Relaxed structures: P-3m1 PtSe2(0001) on Fm-3m Li2Se(111)

9 cells of PtSe2(0001) on 7 of Li2Se(111), with [1-210] along [2-31]; the film is strained by −0.5% and −0.5% in the plane and +0.7% along its normal. The learned potential PET-MAD placed the film on the substrate, for up to three pairs of terminations. DFT then relaxed up to 6 Å on each side of the interface, with the rest of the substrate held and the rest of the film rigid, and the same atoms of each slab alone.

The interface (84 Li, 27 Pt and 96 Se atoms), relaxed in r2SCAN+rVV10:
207
Lattice="-2.105 10.9381 0 -8.4201 -7.292 0 0 0 48" pbc="T T F"
Li -8.418 -7.291 6.729
Li -6.313 -3.645 6.729
Li -8.418 0.001 6.729
Li -4.208 0.001 6.729
Li -6.313 3.648 6.729
Li -2.103 3.647 6.729
Li -4.208 7.294 6.729
Se -8.419 -2.431 7.403
Se -4.209 -2.431 7.403
Se -6.314 1.215 7.403
Se -2.104 1.215 7.403
Se -8.419 4.861 7.403
Se -4.209 4.861 7.403
Se -2.104 8.507 7.403
Li -8.416 -4.857 8.299
Li -6.311 -1.211 8.299
Li -2.101 -1.211 8.299
Li -8.416 2.435 8.299
Li -4.206 2.435 8.299
Li -6.311 6.081 8.299
Li -2.101 6.081 8.299
Li -8.421 -2.432 9.991
Li -4.211 -2.433 9.991
Li -6.316 1.214 9.991
Li -2.106 1.214 9.991
Li -8.421 4.86 9.991
Li -4.211 4.86 9.991
Li -2.106 8.506 9.991
Se -8.423 -4.862 10.863
Se -6.318 -1.216 10.863
Se -2.108 -1.216 10.863
Se -8.423 2.43 10.863
Se -4.213 2.43 10.863
Se -6.318 6.076 10.863
Se -2.108 6.076 10.863
Li -6.315 -3.646 11.704
Li -8.42 0 11.704
Li -4.21 0 11.704
Li 0 0 11.704
Li -6.315 3.646 11.704
Li -2.105 3.646 11.704
Li -4.21 7.292 11.704
Li -8.42 -4.861 13.423
Li -6.315 -1.215 13.423
Li -2.105 -1.215 13.423
Li -8.42 2.431 13.423
Li -4.21 2.431 13.423
Li -6.315 6.077 13.423
Li -2.105 6.077 13.423
Se -6.315 -3.646 14.282
Se -8.42 0 14.282
Se -4.21 0 14.282
Se 0 0 14.282
Se -6.315 3.646 14.282
Se -2.105 3.646 14.282
Se -4.21 7.292 14.282
Li -8.42 -2.431 15.142
Li -4.21 -2.431 15.142
Li -6.315 1.215 15.142
Li -2.105 1.215 15.142
Li -8.42 4.861 15.142
Li -4.21 4.861 15.142
Li -2.105 8.507 15.142
Li -6.315 -3.646 16.86
Li -8.42 0 16.86
Li -4.21 0 16.86
Li 0 0 16.86
Li -6.315 3.646 16.86
Li -2.105 3.646 16.86
Li -4.21 7.292 16.86
Se -8.42 -2.431 17.72
Se -4.21 -2.431 17.72
Se -6.315 1.215 17.72
Se -2.105 1.215 17.72
Se -8.42 4.861 17.72
Se -4.21 4.861 17.72
Se -2.105 8.507 17.72
Li -8.42 -4.861 18.579
Li -6.315 -1.215 18.579
Li -2.105 -1.215 18.579
Li -8.42 2.431 18.579
Li -4.21 2.431 18.579
Li -6.315 6.077 18.579
Li -2.105 6.077 18.579
Li -8.42 -2.431 20.298
Li -4.21 -2.431 20.298
Li -6.315 1.215 20.298
Li -2.105 1.215 20.298
Li -8.42 4.861 20.298
Li -4.21 4.861 20.298
Li -2.105 8.507 20.298
Se -4.208 2.429 21.149
Se -8.422 -4.865 21.153
Se -6.313 -1.215 21.154
Se -2.104 -1.214 21.153
Se -8.424 2.43 21.152
Se -6.316 6.077 21.15
Se -2.106 6.081 21.151
Li -6.321 -3.648 22.019
Li -8.417 -0.001 22.021
Li -4.205 -0.001 22.021
Li -6.316 3.642 22.004
Li -2.104 3.653 22.012
Li -4.215 7.297 22.017
Li -2.107 10.935 22.026
Li -8.428 -4.864 23.725
Li -6.31 -1.221 23.727
Li -2.104 -1.213 23.733
Li -8.424 2.424 23.726
Li -4.203 2.427 23.72
Li -6.329 6.08 23.721
Li -2.102 6.095 23.722
Se -6.332 -3.656 24.602
Se -8.412 -0.001 24.608
Se -4.191 -0.005 24.614
Se -0.008 -0.008 24.632
Se -6.318 3.636 24.579
Se -2.103 3.666 24.593
Se -4.222 7.311 24.609
Li -8.419 -2.422 25.348
Li -4.209 4.882 25.341
Li -4.232 -2.446 25.382
Li -6.296 1.192 25.366
Li -2.108 1.232 25.388
Li -8.443 4.861 25.373
Li -2.09 8.507 25.394
Se -7.632 -5.744 28.006
Se -4.835 -3.327 28.026
Se -8.366 -2.127 28.034
Se -2.059 -0.903 27.978
Se -5.593 0.339 28.027
Se -9.062 1.538 28.006
Se -2.775 2.732 28.027
Se -3.449 6.344 28.02
Se -6.248 3.973 28.056
Pt -6.949 -3.735 29.34
Pt -4.152 -1.295 29.325
Pt -7.678 -0.087 29.343
Pt -1.343 1.114 29.315
Pt -8.367 3.561 29.348
Pt -2.755 8.414 29.31
Pt -4.863 2.338 29.373
Pt -2.049 4.752 29.354
Pt -5.547 5.99 29.369
Se -6.257 -1.695 30.645
Se -3.431 0.718 30.635
Se -0.624 3.123 30.641
Se -1.372 6.791 30.639
Se -4.852 8.044 30.631
Se -2.059 10.426 30.618
Se -6.984 1.929 30.657
Se -4.147 4.363 30.666
Se -7.66 5.586 30.655
Se -7.66 -5.755 33.388
Se -4.853 -3.324 33.388
Se -8.361 -2.109 33.388
Se -2.046 -0.894 33.388
Se -5.555 0.322 33.388
Se -9.063 1.537 33.388
Se -2.748 2.752 33.388
Se -6.256 3.967 33.388
Se -3.45 6.398 33.388
Pt -6.958 -3.73 34.699
Pt -4.151 -1.299 34.699
Pt -7.66 -0.084 34.699
Pt -1.345 1.132 34.699
Pt -4.853 2.347 34.699
Pt -8.361 3.562 34.699
Pt -2.046 4.778 34.699
Pt -5.555 5.993 34.699
Pt -2.748 8.424 34.699
Se -6.256 -1.704 36.01
Se -3.45 0.727 36.01
Se -6.958 1.942 36.01
Se -0.643 3.157 36.01
Se -4.151 4.373 36.01
Se -7.66 5.588 36.01
Se -1.345 6.803 36.01
Se -4.853 8.019 36.01
Se -2.046 10.449 36.01
Se -7.658 -5.751 38.731
Se -4.851 -3.32 38.731
Se -8.359 -2.105 38.731
Se -2.044 -0.89 38.731
Se -5.553 0.325 38.731
Se -9.061 1.541 38.731
Se -2.746 2.756 38.731
Se -6.254 3.972 38.731
Se -3.447 6.402 38.731
Pt -6.955 -3.727 40.029
Pt -4.148 -1.297 40.029
Pt -7.656 -0.081 40.029
Pt -1.341 1.134 40.029
Pt -4.85 2.349 40.029
Pt -8.358 3.565 40.029
Pt -2.043 4.78 40.029
Pt -5.551 5.995 40.029
Pt -2.745 8.426 40.029
Se -6.253 -1.702 41.349
Se -3.446 0.729 41.349
Se -6.955 1.944 41.349
Se -0.64 3.159 41.349
Se -4.148 4.375 41.349
Se -7.657 5.59 41.349
Se -1.341 6.805 41.349
Se -4.85 8.021 41.349
Se -2.043 10.451 41.349

The strained slab of P-3m1 PtSe2(0001) alone (27 Pt and 54 Se atoms), relaxed in r2SCAN+rVV10:
81
Lattice="-2.105 10.9381 0 -8.4201 -7.292 0 0 0 26.88" pbc="T T F"
Se -7.659 -5.761 6.795
Se -4.852 -3.331 6.795
Se -8.36 -2.116 6.795
Se -2.046 -0.901 6.795
Se -5.555 0.314 6.795
Se -9.063 1.53 6.795
Se -2.748 2.744 6.795
Se -6.256 3.961 6.795
Se -3.449 6.39 6.795
Pt -6.956 -3.735 8.113
Pt -4.151 -1.305 8.113
Pt -7.659 -0.09 8.114
Pt -1.343 1.125 8.113
Pt -4.852 2.341 8.112
Pt -8.361 3.556 8.113
Pt -2.045 4.771 8.113
Pt -5.554 5.987 8.113
Pt -2.747 8.417 8.113
Se -6.257 -1.71 9.409
Se -3.449 0.721 9.408
Se -6.958 1.936 9.409
Se -0.642 3.151 9.409
Se -4.151 4.367 9.409
Se -7.659 5.582 9.409
Se -1.345 6.796 9.409
Se -4.854 8.013 9.409
Se -2.046 10.442 9.408
Se -7.662 -5.759 12.124
Se -4.855 -3.329 12.124
Se -8.363 -2.113 12.124
Se -2.048 -0.898 12.124
Se -5.557 0.317 12.124
Se -9.065 1.533 12.124
Se -2.75 2.748 12.124
Se -6.258 3.963 12.124
Se -3.451 6.394 12.124
Pt -6.96 -3.734 13.435
Pt -4.153 -1.303 13.435
Pt -7.662 -0.088 13.435
Pt -1.347 1.127 13.435
Pt -4.855 2.343 13.435
Pt -8.363 3.558 13.435
Pt -2.048 4.774 13.435
Pt -5.557 5.989 13.435
Pt -2.75 8.42 13.435
Se -6.258 -1.708 14.747
Se -3.451 0.722 14.747
Se -6.96 1.938 14.747
Se -0.645 3.153 14.747
Se -4.153 4.368 14.747
Se -7.662 5.584 14.747
Se -1.346 6.799 14.747
Se -4.855 8.014 14.747
Se -2.048 10.445 14.747
Se -7.659 -5.755 17.467
Se -4.853 -3.325 17.467
Se -8.361 -2.109 17.467
Se -2.046 -0.894 17.467
Se -5.554 0.321 17.467
Se -9.063 1.537 17.467
Se -2.748 2.752 17.467
Se -6.256 3.967 17.467
Se -3.449 6.398 17.467
Pt -6.957 -3.731 18.765
Pt -4.15 -1.301 18.765
Pt -7.658 -0.086 18.765
Pt -1.343 1.13 18.765
Pt -4.852 2.345 18.765
Pt -8.36 3.561 18.765
Pt -2.045 4.776 18.765
Pt -5.553 5.991 18.765
Pt -2.747 8.422 18.765
Se -6.255 -1.706 20.085
Se -3.448 0.724 20.085
Se -6.957 1.94 20.085
Se -0.642 3.155 20.085
Se -4.15 4.37 20.085
Se -7.658 5.586 20.085
Se -1.343 6.801 20.085
Se -4.852 8.016 20.085
Se -2.045 10.447 20.085
